Relaxed surfaces of Lu2Ge2O7 (C2/m)

Miller indices refer to the conventional cell with roughly a = 6.9 Å, b = 9.1 Å, c = 5.0 Å, beta = 102.6°. A slab's termination, or an adsorbate's site, needn't be the most stable one. Unless it was free, the lattice is the bulk crystal's, which may come from another functional.

A (110) slab (4 Ge, 4 Lu and 14 O atoms), relaxed in r2SCAN:
22
Lattice="4.9528 0 0 0.7348 5.607 0 0 0 24.9372" pbc="T T F"
O 2.252 2.037 7.567
O 4.653 5.114 7.921
Lu 0.739 3.316 8.312
Ge 3.171 0.937 8.541
O 4.409 1.975 9.32
O 2.096 0.507 9.9
O 1.474 3.592 10.254
Ge 2.447 4.829 11.035
Lu 5.027 2.184 11.433
O 3.824 4.082 11.797
O 0.727 0.175 12.124
O 3.491 1.425 12.813
O 1.129 3.125 13.14
Lu 4.879 5.023 13.504
Ge 2.506 2.379 13.903
O 3.478 3.615 14.683
O 2.122 1.094 15.037
O 5.497 5.232 15.617
Ge 1.047 0.663 16.396
Lu 4.214 3.891 16.625
O 0.3 2.093 17.016
O 2.701 5.17 17.37

A (20-1) slab (16 Ge, 16 Lu and 56 O atoms), relaxed in r2SCAN with the first 34 atoms held:
88
Lattice="7.0164 0 0 -2.5138 13.8059 0 0 0 27.5645" pbc="T T F"
O 4.812 1.839 11.997
O 3.556 8.742 11.997
Ge 3.472 2.957 12.076
Ge 2.215 9.86 12.076
Lu -0.048 2.299 12.242
Lu 3.489 6.539 12.242
Lu -1.305 9.202 12.242
Lu 2.232 13.441 12.242
Ge -0.031 5.88 12.407
Ge -1.288 12.783 12.407
O 6.902 0.095 12.486
O 5.645 6.998 12.486
O -0.389 4.299 13.069
O 1.461 6.515 13.069
O -1.645 11.201 13.069
O 0.204 13.418 13.069
O 3.209 3.176 13.782
O 1.952 10.079 13.782
O -0.209 2.054 14.495
O 3.701 6.741 14.495
O -1.466 8.957 14.495
O 2.444 13.644 14.495
O -0.483 6.258 15.078
O -1.74 13.16 15.078
Ge 6.45 0.473 15.157
Ge 5.193 7.376 15.157
Lu -0.55 4.054 15.323
Lu 1.672 6.717 15.323
Lu -1.806 10.957 15.323
Lu 0.416 13.62 15.323
Ge 2.946 3.396 15.488
Ge 1.69 10.299 15.488
O 1.606 4.514 15.567
O 0.349 11.417 15.567
O 5.486 0.252 7.84
O 5.864 5.026 8.527
O 0.705 7.208 8.542
O 1.909 0.203 8.587
O 0.527 11.292 8.608
O 4.654 11.631 8.598
O 1.77 4.414 8.656
Lu 2.641 12.135 8.895
Ge 0.425 5.559 9.009
Ge -0.868 12.363 9.038
O 3.922 2.562 9.126
O 2.652 9.527 9.143
Ge 5.206 1.306 9.175
Lu 1.687 2.145 9.191
Lu 3.942 4.73 9.212
Lu 0.489 9.163 9.206
Ge 3.837 8.524 9.809
O -0.362 2.062 9.926
O 3.581 6.833 10
O -1.552 9.006 10.018
O 2.116 13.76 10.19
O 0.492 5.479 10.793
O -0.786 12.24 10.817
O 1.977 2.379 11.368
O 3.834 4.544 11.398
O 0.758 9.144 11.398
O 2.578 11.393 11.359
O 2.584 1.863 16.206
O 4.404 4.112 16.167
O 1.327 8.712 16.167
O 3.185 10.877 16.197
O 5.948 1.015 16.748
O 4.67 7.776 16.771
O 0.532 13.302 17.375
O -0.303 4.25 17.546
O 1.581 6.423 17.564
O -1.493 11.194 17.639
Ge 1.325 4.732 17.755
O 2.509 3.729 18.422
Lu 4.673 4.093 18.359
Lu 1.22 8.526 18.352
O 1.24 10.694 18.438
Lu 3.475 11.111 18.373
Ge -0.044 11.95 18.389
Ge 6.03 0.893 18.526
Ge 4.737 7.697 18.556
Lu 2.52 1.12 18.669
O 3.392 8.842 18.909
O 0.508 1.625 18.967
O 4.634 1.964 18.957
O 4.457 6.048 19.022
O -0.702 8.229 19.037
O 3.253 13.053 18.978
O -0.324 13.004 19.724

A (111) slab (8 Ge, 8 Lu and 28 O atoms), relaxed in r2SCAN:
44
Lattice="5.6549 0 0 0.8478 7.9416 0 0 0 27.6847" pbc="T T F"
O 3.958 1.044 7.741
O 3.714 4.625 8.181
O 1.124 6.175 8.243
Lu 5.044 2.961 8.381
Ge 5.865 7.692 8.504
O 0.565 0.961 8.802
O 1.363 3.426 9.019
Ge 2.247 4.963 9.048
Lu 2.478 1.26 9.497
O 4.655 7.394 9.722
O 4.017 2.623 10.199
O 2.541 5.368 10.759
O 2.076 0.483 11.495
Lu 4.277 6.569 11.607
Ge 4.371 3.095 11.836
O 5.253 4.601 11.835
O 5.458 1.933 12.509
O 6.212 7.026 12.527
Ge 0.769 0.472 12.659
Lu 1.545 4.935 12.738
O 2.986 3.207 12.885
O 3.035 6.399 13.396
O 1.333 0.832 14.289
O 1.381 4.025 14.8
Lu 2.823 2.297 14.947
Ge 3.599 6.759 15.025
O 3.811 0.205 15.158
O 4.565 5.298 15.175
Ge 5.652 4.137 15.848
O 4.77 2.631 15.85
Lu 0.091 0.663 16.077
O 2.292 6.749 16.19
O 1.827 1.863 16.926
O 6.006 4.608 17.485
O 6.215 7.779 17.962
Lu 1.89 5.972 18.187
Ge 2.121 2.269 18.637
O 3.005 3.806 18.666
O 3.803 6.271 18.882
Ge 5.006 7.481 19.181
Lu 4.979 4.271 19.304
O 3.244 1.057 19.442
O 0.654 2.607 19.503
O 6.065 6.187 19.944

A (132) slab (12 Ge, 12 Lu and 42 O atoms), relaxed in r2SCAN with the first 22 atoms held:
66
Lattice="7.9867 0 0 3.2591 10.7488 0 0 0 24.5584" pbc="T T F"
O 3.228 7.558 11.097
O 0.994 0.457 11.16
O 1.338 3.243 11.154
Ge 7.438 1.27 11.327
Lu 2.906 1.679 11.273
O 6.223 0.027 11.41
Lu 4.813 9.123 11.547
Ge 8.267 9.533 11.493
O 4.491 3.245 11.723
O 6.381 7.559 11.666
O 6.725 10.346 11.66
O 7.356 2.157 12.835
O 8.38 5.804 12.899
O 8.724 8.591 12.892
Lu 2.305 7.027 13.012
O 5.623 5.374 13.148
Ge 6.838 6.617 13.065
Ge 4.408 4.131 13.232
Lu 8.94 3.722 13.285
O 2.522 2.158 13.404
O 2.866 4.944 13.398
O 3.89 8.592 13.462
O 4.517 10.606 7.395
O 7.262 10.574 7.512
O 5.881 2.504 7.564
O 6.832 8.095 7.585
Ge 5.781 9.558 7.918
Lu 7.967 1.514 7.983
Lu 8.933 8.834 8.044
Ge 4.987 1.131 8.182
O 2.621 7.618 8.191
O 1.151 3.204 8.32
O 6.389 0.029 8.355
O 4.69 5.809 9.388
O 4.085 1.887 9.467
O 5.289 8.866 9.463
Ge 3.149 6.698 9.555
Lu 6.569 7.02 9.563
Lu 5.412 3.702 9.725
Ge 8.854 4.167 9.723
O 7.24 4.927 9.736
O 7.068 2.215 9.925
O 1.853 5.588 9.916
O 8.281 8.561 10.008
O 4.778 3.187 14.633
O 6.824 7.589 14.551
O 5.265 10.562 14.642
O 4.606 0.474 14.822
Ge 2.992 1.235 14.836
Lu 6.434 1.699 14.834
Lu 8.536 9.13 14.995
Ge 3.969 9.452 15.004
O 7.761 3.514 15.092
O 9.816 7.284 15.096
O 10.415 10.341 15.17
O 2.708 2.197 16.239
O 5.457 5.373 16.204
Ge 6.859 4.27 16.376
O 4.497 8.532 16.367
Lu 6.172 7.316 16.514
Lu 3.879 3.887 16.575
Ge 9.324 6.592 16.641
O 5.965 2.897 16.995
O 7.844 5.576 17.046
O 8.273 8.055 16.973
O 2.602 5.544 17.164

A (110) slab (6 Ge, 6 Lu and 21 O atoms), relaxed in r2SCAN with the first 15 atoms held:
33
Lattice="4.9528 0 0 0.7348 5.607 0 0 0 30.3109" pbc="T T F"
O 0.693 0.196 11.933
O 3.735 3.995 11.943
O 3.525 1.404 13.004
O 1.217 3.212 12.994
Lu 4.953 4.994 13.505
Ge 2.535 2.526 13.914
O 3.525 3.718 14.729
O 1.742 1.6 15.155
O 0.693 5.089 15.581
Ge 0.948 0.675 16.397
Lu 4.218 3.814 16.806
O 4.911 1.797 17.307
O 3.001 5.596 17.317
O 2.79 3.004 18.378
O 5.435 4.812 18.368
O 2.406 1.881 7.535
O 4.887 5.005 7.816
Lu 0.891 3.168 8.254
Ge 3.358 0.781 8.48
O 4.536 1.871 9.289
O 2.345 0.286 9.847
O 1.514 3.494 10.226
Ge 2.461 4.75 11.008
Lu 4.978 2.194 11.432
Lu 3.458 1.006 18.879
Ge 1.757 4.058 19.303
O 2.704 5.313 20.085
O 1.138 2.915 20.464
O 3.9 1.33 21.022
Ge 5.078 2.42 21.831
Lu 2.592 0.032 22.057
O 4.284 3.803 22.495
O 1.077 1.319 22.776
